Relaxed structures from a DFT study of interstitial O in a stack of amorphous Al2O3 between Mo(110) electrodes with 6.2 more O per nm²

They can include metastable forms and reference structures, such as a clean host or a free molecule. Learned potentials proposed many of the starting structures, and made any amorphous part.

A periodic cell (Al66Mo80O114), relaxed in r2SCAN:
260
Lattice="10.3305 0 0 -0.961 10.8722 0 -0.2995 -0.2662 28.168" pbc="T T T"
Mo 1.608 2.459 0.007
Mo 9.374 2.982 0.022
Mo 6.493 3.833 0.013
Mo 8.797 5.834 0.033
Mo 6.881 1.122 0.112
Mo 4.245 1.676 0.098
Mo 1.052 5.279 0.103
Mo 3.421 9.932 0.055
Mo 0.815 10.613 0.085
Mo 3.574 7.252 0.179
Mo -0.461 9.576 2.126
Mo 7.257 10.182 2.133
Mo 2.936 0.723 2.207
Mo 0.285 1.408 2.245
Mo 7.933 2.036 2.205
Mo 2.677 3.446 2.161
Mo 7.678 4.811 2.191
Mo 5.058 5.458 2.25
Mo 2.421 6.149 2.214
Mo -0.237 6.892 2.227
Mo 7.44 7.537 2.172
Mo 4.827 8.179 2.2
Mo 4.613 10.836 2.249
Mo 5.309 2.737 2.254
Mo -0.011 4.092 2.253
Mo 2.146 8.884 2.27
Mo 9.384 0.391 4.4
Mo 4.124 1.734 4.45
Mo 1.479 2.413 4.444
Mo 9.141 3.131 4.448
Mo 3.876 4.462 4.447
Mo 1.224 5.159 4.436
Mo 6.266 6.508 4.432
Mo 0.986 7.865 4.408
Mo 8.643 8.559 4.444
Mo 0.742 10.559 4.442
Mo 6.784 1.056 4.475
Mo 6.521 3.761 4.457
Mo 8.892 5.83 4.465
Mo 3.631 7.189 4.471
Mo 6.029 9.23 4.462
Mo 3.412 9.89 4.467
Mo 0.278 1.417 6.626
Mo 2.675 3.427 6.63
Mo -0.479 9.59 6.58
Mo 2.944 0.691 6.706
Mo 7.964 2.057 6.702
Mo 5.347 2.721 6.679
Mo 0.013 4.096 6.68
Mo 7.669 4.837 6.703
Mo 5.052 5.471 6.666
Mo 2.413 6.116 6.661
Mo -0.244 6.827 6.682
Mo 7.439 7.6 6.66
Mo 4.812 8.169 6.741
Mo 2.175 8.825 6.71
Mo 7.187 10.262 6.75
Mo 5.587 -0.009 6.775
Mo 9.633 0.523 8.821
Mo 1.284 5.078 8.845
Mo 8.837 5.91 8.754
Mo 0.873 7.953 8.764
Mo 8.694 8.635 8.846
Mo 0.815 10.529 8.835
Mo 4.138 1.642 8.862
Mo 1.536 2.381 8.905
Mo 9.189 3.241 8.879
Mo 6.575 3.608 8.923
Mo 3.867 4.316 8.858
Mo 6.093 6.509 8.866
Mo 3.432 9.697 8.97
Mo 3.516 7.122 9.083
Mo 5.996 9.068 9.127
Mo 6.752 1.235 9.181
O 7.703 10.074 10.029
O -0.378 4.856 10.067
O 7.753 7.127 10.106
O 2.57 1.087 10.168
O 1.577 6.628 10.197
O 4.936 0.372 10.256
O -0.08 2.106 10.274
O 2.278 3.846 10.284
O 4.61 5.7 10.266
O 3.573 8.434 10.598
O 6.496 4.067 10.953
O 7.326 1.267 11.325
O 5.889 9.175 11.264
Al 0.297 6.513 11.513
Al 3.694 0.361 11.65
Al 7.116 10.476 11.807
Al 2.665 3.258 11.879
Al 5.315 5.089 11.861
Al 7.633 7.181 11.893
Al 7.28 2.894 12.03
Al -0.131 2.011 12.069
O 3.954 2.066 12.145
O 9.842 0.303 12.214
O 8.997 6.114 12.188
O 0.505 8.156 12.154
O 5.963 6.684 12.313
Al 4.7 8.236 12.292
O 1.282 10.42 12.317
O 8.18 8.79 12.438
O 8.956 3.229 12.532
Al -0.387 9.723 12.545
O 3.691 4.548 12.673
O 0.971 5.386 12.71
O 3.665 9.978 12.694
O 3.165 7.28 12.823
Al 2.102 8.804 12.804
O 1.357 2.635 12.897
O 6.087 3.745 13.294
Al 9.565 4.781 13.358
Al 2.547 5.763 13.455
O 6.644 10.529 13.642
Al 4.66 2.639 13.666
O 5.099 8.575 14.139
Al 7.82 9.321 14.142
Al 4.836 10.432 14.091
O 5.621 1.347 14.282
O 8.165 5.307 14.414
O -0.767 9.637 14.365
O 1.765 8.657 14.536
Al 1.714 3.151 14.771
O 0.064 4 14.792
O 3.367 2.44 14.868
Al 6.777 4.281 14.9
O 2.252 5.028 15.058
O 7.448 7.908 15.085
O 7.989 3.014 15.445
O -0.149 6.919 15.428
Al 0.221 8.694 15.501
O 5.894 5.809 15.627
Al 8.442 6.547 15.589
Al 5.635 7.666 15.585
O 3.755 10.47 15.604
Al 2.885 9.013 15.849
Al 4.707 1.452 15.964
O 5.56 3.354 16.092
Al 0.833 5.561 16.128
O 0.96 2.271 16.239
Al 9.608 3.132 16.255
O 3.93 7.683 16.33
O 1.435 9.258 16.831
Al 7.114 2.619 16.933
O 6.386 9.127 17.01
O 9.273 9.076 17.021
O 6.175 1.118 17.117
O -0.419 4.688 17.148
Al 5.585 4.938 17.215
O 8.121 6.621 17.315
O 3.495 1.358 17.467
O 1.736 6.394 17.451
O 8.774 2.115 17.604
Al 1.762 1.688 17.678
Al 7.812 8.326 17.66
O 7.125 4.219 17.812
Al 3.592 6.692 17.762
O 3.876 4.81 17.906
Al 5.738 10.49 17.909
Al 0.26 9.556 18.034
O 5.446 6.62 18.103
Al 8.696 5.235 18.484
O 1.169 0.311 18.639
O 4.236 9.898 18.606
Al 4.209 0.484 18.831
O 1.698 2.973 18.93
Al 1.154 6.824 19.08
Al 2.981 4.159 19.241
O 7.581 0.322 19.318
Al 8.492 1.935 19.331
O 2.984 7.573 19.273
O -0.506 6.383 19.473
O 7.594 8.194 19.47
O 0.359 8.576 19.485
Al 6.29 6.856 19.612
O 9.278 3.798 19.709
O 7.481 5.653 19.909
O 2.217 10.345 19.885
O 5.129 1.355 19.978
O 2.062 5.475 20.041
Al 3.424 9.094 20.144
Al 0.455 3.047 20.184
O -0.357 1.438 20.332
O 7.18 2.737 20.297
Al 9.181 7.871 20.378
Al 0.573 10.66 20.458
O 3.82 3.513 20.652
Al 6.491 0.393 20.799
O 4.948 6.638 20.752
Al 7.763 4.297 20.936
Al 5.474 2.804 21.031
Al 3.176 6.546 20.967
O 4.767 9.647 21.178
O -0.853 9.805 21.292
O 2.62 8.091 21.681
Al 9.514 0.484 21.833
O 1.998 0.758 21.823
O 1.12 3.524 21.792
O 6.127 4.385 21.868
O 6.931 10.572 21.947
O 6.038 1.532 22.217
Al 2.904 3.791 22.197
O 9.072 7.522 22.179
O 8.886 4.704 22.291
O 3.459 5.48 22.418
Al 5.332 5.911 22.42
O 8.928 2.108 22.464
Al 5.886 9.199 22.471
O 6.269 7.49 22.69
Al -0.344 3.454 22.821
Al -0.992 9.148 23.12
Al 2.997 0.871 23.211
Al 7.383 1.941 23.226
O 3.655 2.573 23.23
Al 8.924 6.135 23.286
Al 2.214 8.535 23.334
O -0.131 0.12 23.49
O 2.845 10.167 23.669
O 0.514 8.569 23.865
O 5.367 9.235 24.186
O 7.1 3.312 24.306
O 0.035 5.792 24.288
O 5.155 5.894 24.322
O 7.932 8.982 24.33
O 0.156 3.022 24.412
O 7.615 6.138 24.449
O 7.386 0.86 24.614
O 2.512 7.301 24.6
Al 6.61 7.69 24.557
Al 0.479 1.254 24.742
O 2.208 1.296 24.765
O 2.562 4.33 24.878
Al 3.498 5.863 25.026
Al 4.133 10.271 24.951
Al 6.456 4.805 25.054
Al 3.529 2.67 25.158
Al 0.689 7.275 25.202
Al 7.527 10.505 25.23
O 4.845 1.136 25.306
Al 0.82 4.462 25.351
Al 6.299 2.152 25.479
O 5.117 3.573 25.732
O 9.901 0.427 26
O 1.177 5.992 26.469
O 6.58 7.751 26.455
O -0.381 8.1 26.451
O 4.12 9.449 26.501
O 0.331 3.504 26.85
O 7.01 5.006 26.815
O 4.051 5.906 26.753
O 7.282 2.326 26.949
O 6.748 10.424 26.901
O 2.954 2.652 26.954
Mo 8.368 7.948 27.879
Mo 5.861 6.383 27.968
Mo 5.663 8.949 27.974
Mo 9.356 0.279 28.068
Mo 3.796 4.259 28.141
Mo 0.668 7.547 28.157

A periodic cell (Al66Mo80O114), relaxed in r2SCAN:
260
Lattice="10.3305 0 0 -0.961 10.8722 0 -0.2995 -0.2662 28.168" pbc="T T T"
Mo 1.641 2.423 0.013
Mo 9.403 2.945 0.029
Mo 6.536 3.806 0.035
Mo 8.822 5.8 0.032
Mo 0.995 7.778 0.001
Mo 6.912 1.094 0.121
Mo 4.285 1.651 0.097
Mo 1.081 5.246 0.108
Mo 3.445 9.898 0.068
Mo 0.848 10.584 0.105
Mo 3.601 7.216 0.182
Mo -0.43 9.537 2.139
Mo 7.292 10.14 2.14
Mo 2.963 0.684 2.224
Mo 7.971 1.986 2.229
Mo 2.708 3.401 2.172
Mo 7.722 4.755 2.199
Mo 2.459 6.109 2.221
Mo -0.196 6.849 2.233
Mo 7.481 7.494 2.182
Mo 4.867 8.139 2.201
Mo 0.314 1.364 2.258
Mo 5.343 2.691 2.261
Mo 0.033 4.045 2.256
Mo 5.095 5.417 2.254
Mo 2.179 8.844 2.282
Mo 4.647 10.797 2.258
Mo 9.429 0.337 4.444
Mo 3.919 4.41 4.448
Mo 1.267 5.113 4.449
Mo 6.314 6.456 4.421
Mo 1.024 7.827 4.417
Mo 8.694 8.511 4.437
Mo 6.833 1.008 4.479
Mo 4.162 1.684 4.468
Mo 1.509 2.374 4.464
Mo 9.195 3.073 4.468
Mo 6.566 3.708 4.472
Mo 8.941 5.778 4.468
Mo 3.676 7.144 4.463
Mo 6.073 9.186 4.476
Mo 3.455 9.849 4.465
Mo 0.781 10.53 4.461
Mo 2.704 3.368 6.648
Mo 5.094 5.395 6.639
Mo 2.473 6.067 6.649
Mo 7.51 7.491 6.637
Mo -0.405 9.544 6.644
Mo 2.991 0.651 6.711
Mo 0.302 1.342 6.715
Mo 8.001 1.993 6.741
Mo 5.392 2.671 6.68
Mo 0.04 4.049 6.71
Mo 7.736 4.75 6.686
Mo -0.188 6.779 6.678
Mo 4.899 8.097 6.729
Mo 2.265 8.803 6.693
Mo 7.279 10.168 6.784
Mo 4.685 10.801 6.797
Mo 1.101 7.827 8.747
Mo 4.158 1.606 8.827
Mo 3.974 4.265 8.846
Mo 1.34 5.05 8.847
Mo 8.877 5.939 8.787
Mo 6.208 6.219 8.815
Mo 1.553 2.313 8.898
Mo 9.221 3.162 8.892
Mo 6.632 3.607 8.91
Mo 8.993 8.567 8.875
Mo 0.908 10.409 8.943
Mo 9.519 0.426 9.014
Mo 3.646 7.088 9.044
Mo 6.223 8.903 8.968
Mo 3.542 9.674 8.957
Mo 6.84 1.039 9.148
O -0.3 4.927 10.122
O 7.478 7.449 10.056
O 5.004 0.358 10.229
O 2.622 1.111 10.196
O 2.335 3.813 10.235
O 1.769 6.591 10.222
O -0.028 2.102 10.322
O 4.59 5.703 10.257
O -0.702 10.04 10.303
O 6.885 10.457 10.279
O 4.54 8.492 10.476
O 6.542 4.289 10.947
Al 0.229 6.539 11.35
Al 3.708 0.394 11.598
O 7.161 1.579 11.587
Al 2.722 3.281 11.844
Al 7.575 7.292 11.835
Al 5.273 5.194 11.852
Al 8.059 0.125 12.001
O 0.434 8.204 12.022
Al -0.104 2.208 12.112
Al 7.299 3.199 12.09
O 8.907 6.225 12.113
O 3.986 2.09 12.159
Al -0.472 9.84 12.198
O 5.894 6.833 12.303
O 7.972 8.952 12.299
O 1.284 10.48 12.32
O 9.762 0.549 12.397
Al 4.585 8.194 12.388
O 8.997 3.431 12.536
O 3.651 4.64 12.626
O 3.704 9.96 12.598
O 0.877 5.524 12.688
O 3.045 7.346 12.667
Al 1.946 8.846 12.783
O 1.398 2.775 12.907
O 6.04 3.885 13.316
Al 9.559 4.958 13.367
Al 2.467 5.827 13.383
Al 4.679 2.679 13.673
O 6.54 10.549 13.661
Al 7.81 9.361 14.045
Al 4.748 10.466 14.1
O 4.994 8.594 14.161
O -0.787 9.619 14.196
O 5.596 1.38 14.316
O 8.13 5.404 14.4
O 1.747 8.624 14.505
Al 1.724 3.257 14.764
O 0.059 4.125 14.808
O 3.37 2.524 14.87
Al 6.754 4.377 14.927
O 2.242 5.131 15.012
O 7.395 7.985 15.025
O 7.975 3.098 15.431
O -0.201 6.978 15.409
Al 0.165 8.751 15.403
Al 8.387 6.641 15.582
Al 5.612 7.75 15.639
O 3.664 10.506 15.583
O 5.886 5.889 15.659
Al 2.827 9.028 15.84
Al 4.669 1.499 15.97
O 5.55 3.419 16.095
Al 0.793 5.62 16.101
O 0.954 2.356 16.221
Al 9.594 3.21 16.25
O 3.894 7.734 16.353
O 1.349 9.316 16.758
Al 7.098 2.667 16.915
O 6.319 9.132 16.998
O 9.183 9.164 16.973
O 6.16 1.154 17.084
O -0.443 4.752 17.159
Al 5.566 4.987 17.235
O 8.09 6.688 17.311
O 1.704 6.443 17.434
O 3.477 1.405 17.468
O 8.756 2.162 17.583
Al 1.741 1.74 17.662
Al 7.771 8.382 17.678
O 7.113 4.266 17.81
Al 3.558 6.723 17.768
O 3.847 4.845 17.905
Al 5.696 10.526 17.89
Al 0.188 9.61 17.974
O 5.414 6.658 18.123
Al 8.677 5.286 18.488
O 1.159 0.352 18.611
O 4.197 9.935 18.586
Al 4.173 0.518 18.84
O 1.674 3.006 18.927
Al 1.13 6.867 19.069
Al 2.958 4.189 19.245
O 7.559 0.343 19.29
Al 8.471 1.961 19.314
O 2.947 7.606 19.271
O 0.32 8.653 19.443
O -0.531 6.448 19.476
O 7.558 8.237 19.48
Al 6.264 6.887 19.631
O 9.265 3.833 19.707
O 7.462 5.686 19.913
O 2.205 10.371 19.895
O 5.118 1.374 19.975
O 2.034 5.507 20.033
Al 3.405 9.117 20.142
Al 0.431 3.06 20.184
O 9.944 1.449 20.315
O 7.165 2.762 20.282
Al 9.157 7.934 20.391
Al 0.547 10.636 20.431
O 3.803 3.532 20.647
Al 6.483 0.406 20.791
O 4.915 6.655 20.757
Al 7.75 4.318 20.931
Al 5.461 2.82 21.034
Al 3.145 6.561 20.977
O 4.761 9.655 21.161
O -0.886 9.793 21.28
O 2.593 8.107 21.682
Al 9.51 0.488 21.828
O 1.946 0.736 21.814
O 1.106 3.53 21.792
O 6.112 4.4 21.865
O 6.919 10.581 21.935
O 6.041 1.544 22.207
Al 2.89 3.794 22.202
O 9.064 7.53 22.187
O 8.876 4.708 22.287
O 3.439 5.486 22.42
Al 5.315 5.922 22.42
O 8.926 2.107 22.463
Al 5.875 9.204 22.465
O 6.266 7.494 22.675
Al -0.357 3.46 22.826
Al -1.006 9.144 23.138
Al 2.964 0.86 23.192
Al 7.384 1.927 23.229
O 3.642 2.553 23.205
Al 8.921 6.136 23.287
Al 2.202 8.534 23.344
O -0.142 0.111 23.488
O 2.83 10.167 23.668
O 0.502 8.56 23.877
O 5.345 9.222 24.174
O 7.115 3.299 24.307
O 0.031 5.779 24.29
O 5.153 5.904 24.32
O 7.917 8.976 24.338
O 0.145 3.016 24.413
O 7.607 6.132 24.442
O 7.375 0.841 24.613
O 2.509 7.292 24.602
Al 6.593 7.679 24.553
Al 0.468 1.249 24.743
O 2.197 1.29 24.754
O 2.563 4.311 24.862
Al 6.455 4.793 25.047
Al 3.494 5.849 25.031
Al 4.123 10.263 24.954
Al 3.534 2.65 25.148
Al 0.692 7.255 25.209
Al 7.521 10.496 25.242
O 4.84 1.127 25.31
Al 0.824 4.443 25.355
Al 6.298 2.144 25.483
O 5.114 3.565 25.693
O 9.894 0.425 25.999
O 1.193 5.963 26.463
O 6.584 7.725 26.453
O -0.361 8.076 26.468
O 4.132 9.438 26.504
O 7.026 4.973 26.81
O 4.065 5.872 26.752
O 7.296 2.297 26.949
O 0.357 3.468 26.855
O 6.763 10.394 26.913
O 2.98 2.622 26.953
Mo 8.383 7.909 27.886
Mo 5.879 6.348 27.964
Mo 5.682 8.913 27.979
Mo 9.382 0.245 28.078
Mo 3.838 4.218 28.141
